Relaxed crystal structures

Ga2ZrF6 (P-3m1), relaxed in r2SCAN+rVV10:
{"group": "P-3m1", "cell": {"a": 5.574, "c": 6.122}, "sites": [["Ga", "2d", "1/3", "2/3", 0.42], ["Zr", "1a", 0, 0, 0], ["F", "6i", 0.1691, 0.8309, 0.192]]}
